Relaxed crystal structures

KH2PO2 (C2/c), relaxed in r2SCAN:
{"group": "C2/c", "cell": {"a": 7.329, "b": 7.232, "c": 7.157, "beta": 117.04}, "sites": [["K", "4e", 0, 0.143, 0.25], ["H", "8f", 0.1325, 0.4457, 0.9067], ["P", "4e", 0, 0.6782, 0.25], ["O", "8f", 0.122, 0.2143, 0.6648]]}

BaGeO2(OH)2 (Fdd2), relaxed in r2SCAN:
{"group": "Fdd2", "cell": {"a": 10.851, "b": 10.822, "c": 7.086}, "sites": [["Ba", "8a", 0, 0, 0.52], ["Ge", "8a", 0, 0, -0.004], ["O", "16b", 0.1227, -0.0389, 0.1561], ["O", "16b", 0.0423, 0.1257, -0.141], ["H", "16b", 0.1907, 0.0259, 0.1381]]}

BaSiO2(OH)2 (Fdd2), relaxed in r2SCAN:
{"group": "Fdd2", "cell": {"a": 10.727, "b": 10.547, "c": 6.937}, "sites": [["Ba", "8a", 0, 0, 0.52], ["Si", "8a", 0, 0, -0.0035], ["O", "16b", 0.1172, -0.037, 0.145], ["O", "16b", 0.0395, 0.1207, -0.1324], ["H", "16b", 0.187, 0.0297, 0.1343]]}

Ba(OH)Cl·H2O (P21/m), relaxed in r2SCAN:
{"group": "P2_1/m", "cell": {"a": 5.594, "b": 4.114, "c": 8.805, "beta": 96.96}, "sites": [["Ba", "2e", 0.2914, 0.25, 0.2125], ["Cl", "2e", 0.7612, 0.25, 0.0592], ["O", "2e", 0.5496, 0.75, 0.3587], ["O", "2e", 1.0152, 0.75, 0.3643], ["H", "2e", 0.8309, 0.75, 0.3598], ["H", "2e", 0.4931, 0.75, 0.4578], ["H", "2e", 0.0731, 0.75, 0.4721]]}

Ba2H3PO3(HPO3)2 (P1), relaxed in r2SCAN:
{"group": "P1", "cell": {"a": 4.706, "b": 5.558, "c": 10.798, "alpha": 95.27, "beta": 102.76, "gamma": 89.67}, "sites": [["Ba", "1a", 0.021, 0.048, 0.14], ["Ba", "1a", 0.4317, 0.5026, 0.8753], ["P", "1a", 0.4845, 0.5624, 0.1914], ["P", "1a", 0.9524, 0.9734, 0.8107], ["P", "1a", 0.103, 0.307, 0.4944], ["O", "1a", 0.1897, 0.5726, 0.2301], ["O", "1a", 0.5221, 0.7745, 0.1153], ["O", "1a", 0.5203, 0.3215, 0.1158], ["O", "1a", 0.2466, 0.9513, 0.7704], ["O", "1a", 0.9197, 0.769, 0.8921], ["O", "1a", 0.9189, 0.2218, 0.8785], ["O", "1a", 1.0775, 0.1117, 0.3891], ["O", "1a", 0.2286, 0.552, 0.4698], ["O", "1a", 0.3056, 0.2558, 0.6249], ["H", "1a", 0.6998, 0.5827, 0.3049], ["H", "1a", 0.7363, 0.9436, 0.6975], ["H", "1a", 0.83, 0.3559, 0.5223], ["H", "1a", 0.2086, 0.5735, 0.3754], ["H", "1a", 0.2682, 0.1052, 0.6721]]}

Ba2H3PO4(HPO3)2 (P1), relaxed in r2SCAN:
{"group": "P1", "cell": {"a": 4.695, "b": 5.541, "c": 10.537, "alpha": 96.63, "beta": 101.27, "gamma": 90.61}, "sites": [["Ba", "1a", 0.021, 0.048, 0.14], ["Ba", "1a", 0.4392, 0.4867, 0.8665], ["P", "1a", 0.4911, 0.5645, 0.1916], ["P", "1a", 0.9788, 0.9608, 0.8078], ["P", "1a", 0.1185, 0.302, 0.5051], ["O", "1a", 0.1976, 0.573, 0.2361], ["O", "1a", 0.5237, 0.7734, 0.1121], ["O", "1a", 0.5246, 0.3199, 0.1133], ["O", "1a", 0.2793, 0.9547, 0.7691], ["O", "1a", 0.9444, 0.7539, 0.8883], ["O", "1a", 0.9302, 0.207, 0.8802], ["O", "1a", -0.0293, 0.1349, 0.3909], ["O", "1a", 0.2563, 0.5381, 0.475], ["O", "1a", 0.3841, 0.1925, 0.5951], ["O", "1a", 0.918, 0.3848, 0.6052], ["H", "1a", 0.7064, 0.5934, 0.3054], ["H", "1a", 0.7741, 0.9197, 0.6909], ["H", "1a", 0.7245, 0.3035, 0.5884], ["H", "1a", 0.2248, 0.5611, 0.3769], ["H", "1a", 0.3304, 0.0718, 0.6577]]}

Ba2H3PO3(HPO3)2 (P1), relaxed in r2SCAN:
{"group": "P1", "cell": {"a": 4.68, "b": 5.595, "c": 10.43, "alpha": 96.49, "beta": 98.38, "gamma": 89.9}, "sites": [["Ba", "1a", 0.021, 0.048, 0.14], ["Ba", "1a", 0.4819, 0.4961, 0.8588], ["P", "1a", 0.462, 0.5555, 0.172], ["P", "1a", 0.9998, 0.9687, 0.7858], ["P", "1a", 0.1482, 0.338, 0.4992], ["O", "1a", 0.1529, 0.5614, 0.1998], ["O", "1a", 0.5276, 0.7685, 0.0987], ["O", "1a", 0.5253, 0.3153, 0.0939], ["O", "1a", 0.3133, 0.9411, 0.7424], ["O", "1a", 0.9697, 0.7678, 0.8679], ["O", "1a", 0.966, 0.2177, 0.8532], ["O", "1a", 0.0279, 0.1471, 0.3941], ["H", "1a", 0.2426, 0.5413, 0.4499], ["O", "1a", 0.4039, 0.2648, 0.5971], ["O", "1a", 0.914, 0.445, 0.5846], ["H", "1a", 0.6506, 0.5759, 0.2908], ["H", "1a", 0.8138, 0.934, 0.6674], ["H", "1a", 0.7249, 0.3581, 0.574], ["H", "1a", 0.3472, 0.0505, 0.6737]]}

Ba2H3PO4(HPO3)2 (P1), no spin, relaxed in r2SCAN:
{"group": "P1", "cell": {"a": 4.68, "b": 5.567, "c": 10.67, "alpha": 97.1, "beta": 104.07, "gamma": 90.12}, "sites": [["Ba", "1a", 0.04, 0.049, 0.1386], ["Ba", "1a", 0.4264, 0.4831, 0.863], ["P", "1a", 0.5192, 0.5659, 0.1895], ["P", "1a", 0.957, 0.9563, 0.807], ["P", "1a", 0.1368, 0.3013, 0.501], ["O", "1a", 0.2354, 0.5755, 0.2385], ["O", "1a", 0.5376, 0.7739, 0.1106], ["O", "1a", 0.5409, 0.3218, 0.1099], ["O", "1a", 0.2558, 0.9434, 0.7696], ["O", "1a", 0.9295, 0.7535, 0.8881], ["O", "1a", 0.9203, 0.2051, 0.8782], ["O", "1a", 0.9695, 0.146, 0.383], ["O", "1a", 0.3461, 0.4959, 0.4707], ["O", "1a", 0.3572, 0.1802, 0.606], ["O", "1a", 0.9327, 0.4411, 0.5821], ["H", "1a", 0.7536, 0.5951, 0.3011], ["H", "1a", 0.741, 0.9166, 0.6897], ["H", "1a", 0.7258, 0.4575, 0.5355], ["H", "1a", 0.2904, 0.5379, 0.3749], ["H", "1a", 0.2893, 0.061, 0.6648]]}

Ba2H3PO4(HPO3)2 (P1), relaxed in r2SCAN:
{"group": "P1", "cell": {"a": 4.665, "b": 5.662, "c": 10.737, "alpha": 99.93, "beta": 99.8, "gamma": 89.75}, "sites": [["Ba", "1a", 0.016, 0.052, 0.135], ["Ba", "1a", 0.4541, 0.4638, 0.8591], ["P", "1a", 0.4573, 0.5661, 0.172], ["P", "1a", 0.9633, 0.9293, 0.7927], ["P", "1a", 0.2799, 0.3007, 0.4957], ["O", "1a", 0.1552, 0.5741, 0.2068], ["O", "1a", 0.5083, 0.7658, 0.0977], ["O", "1a", 0.5116, 0.3205, 0.0947], ["O", "1a", 0.2698, 0.8885, 0.7479], ["O", "1a", 0.9349, 0.7376, 0.8724], ["O", "1a", 0.9429, 0.1828, 0.8628], ["O", "1a", 0.2881, 0.1345, 0.3724], ["O", "1a", 0.5025, 0.5221, 0.5196], ["O", "1a", 0.3391, 0.2025, 0.6205], ["O", "1a", 0.6835, 0.6077, 0.3045], ["H", "1a", 0.8867, 0.6045, 0.2875], ["H", "1a", 0.763, 0.89, 0.6783], ["H", "1a", 0.0075, 0.4065, 0.4913], ["H", "1a", 0.5559, 0.5631, 0.4409], ["H", "1a", 0.2976, -0.0085, 0.6802]]}

Ba2H3PO3(HPO3)2 (P1), no spin, relaxed in r2SCAN:
{"group": "P1", "cell": {"a": 4.67, "b": 5.567, "c": 10.752, "alpha": 96.19, "beta": 107.36, "gamma": 90.47}, "sites": [["Ba", "1a", 0.04, 0.049, 0.1386], ["Ba", "1a", 0.3869, 0.4879, 0.8612], ["P", "1a", 0.5565, 0.5672, 0.2051], ["P", "1a", 0.9405, 0.9733, 0.819], ["P", "1a", 0.1703, 0.2462, 0.4997], ["O", "1a", 0.2838, 0.5788, 0.265], ["O", "1a", 0.537, 0.7764, 0.1248], ["O", "1a", 0.547, 0.3256, 0.1247], ["O", "1a", 0.2461, 0.969, 0.7963], ["O", "1a", 0.8983, 0.7637, 0.8953], ["O", "1a", 0.8947, 0.2183, 0.8903], ["O", "1a", 0.9605, 0.1273, 0.3739], ["O", "1a", 0.413, 0.4189, 0.4863], ["O", "1a", 0.9947, 0.3904, 0.5884], ["H", "1a", 0.8084, 0.5961, 0.3158], ["H", "1a", 0.718, 0.9397, 0.6966], ["H", "1a", 0.7709, 0.3937, 0.5483], ["H", "1a", 0.3349, 0.5237, 0.3583], ["H", "1a", 0.3178, 0.0765, 0.5807]]}

Ba2H3PO3(HPO3)2 (P1), no spin, relaxed in r2SCAN:
{"group": "P1", "cell": {"a": 4.705, "b": 5.473, "c": 10.518, "alpha": 102.85, "beta": 94.74, "gamma": 89.83}, "sites": [["Ba", "1a", 0.974, 0.088, 0.147], ["Ba", "1a", 0.4723, 0.4754, 0.8774], ["P", "1a", 0.4263, 0.6203, 0.2105], ["P", "1a", 0.0328, 0.9572, 0.8255], ["P", "1a", 0.1029, 0.4197, 0.5223], ["O", "1a", 0.1158, 0.6405, 0.2482], ["O", "1a", 0.487, 0.8121, 0.1304], ["O", "1a", 0.4876, 0.3549, 0.1373], ["O", "1a", 0.3442, 0.9403, 0.7969], ["O", "1a", 0.9552, 0.7562, 0.899], ["O", "1a", 0.9629, 0.2202, 0.9035], ["O", "1a", 0.883, 0.2281, 0.4301], ["O", "1a", 0.0677, 0.678, 0.4873], ["O", "1a", 0.3948, 0.3148, 0.5223], ["H", "1a", 0.5989, 0.6771, 0.3289], ["H", "1a", 0.8605, 0.9149, 0.707], ["H", "1a", 0.6818, 0.257, 0.4572], ["H", "1a", 0.0865, 0.6759, 0.3894], ["H", "1a", 0.0012, 0.4594, 0.6466]]}

BaO2H2(O2) (C2/c), relaxed in r2SCAN:
{"group": "C2/c", "cell": {"a": 4.03, "b": 10.012, "c": 8.188, "beta": 110.29}, "sites": [["Ba", "4e", 0, 0.1141, 0.25], ["O", "8f", 0.4477, 0.9644, 0.0668], ["O", "8f", 0.9284, 0.7992, 0.1542], ["H", "8f", -0.2981, 0.8721, 0.116]]}

Ba2H3PO4(HPO3)2 (P1), relaxed in r2SCAN:
{"group": "P1", "cell": {"a": 4.678, "b": 5.567, "c": 10.671, "alpha": 97.13, "beta": 104.1, "gamma": 90.11}, "sites": [["Ba", "1a", 0.04, 0.049, 0.1386], ["Ba", "1a", 0.4262, 0.4831, 0.8629], ["P", "1a", 0.5194, 0.566, 0.1895], ["P", "1a", 0.9569, 0.9562, 0.807], ["P", "1a", 0.1361, 0.3013, 0.5008], ["O", "1a", 0.2357, 0.5756, 0.2386], ["O", "1a", 0.5374, 0.7739, 0.1106], ["O", "1a", 0.5409, 0.3219, 0.1099], ["O", "1a", 0.2557, 0.9433, 0.7696], ["O", "1a", 0.9295, 0.7535, 0.8881], ["O", "1a", 0.9202, 0.205, 0.8783], ["O", "1a", 0.9683, 0.1462, 0.3828], ["O", "1a", 0.3457, 0.4957, 0.4705], ["O", "1a", 0.3569, 0.1799, 0.6056], ["O", "1a", 0.9324, 0.441, 0.5822], ["H", "1a", 0.754, 0.5953, 0.3011], ["H", "1a", 0.7406, 0.9165, 0.6897], ["H", "1a", 0.7255, 0.4578, 0.5356], ["H", "1a", 0.2903, 0.5378, 0.3747], ["H", "1a", 0.289, 0.0609, 0.6644]]}
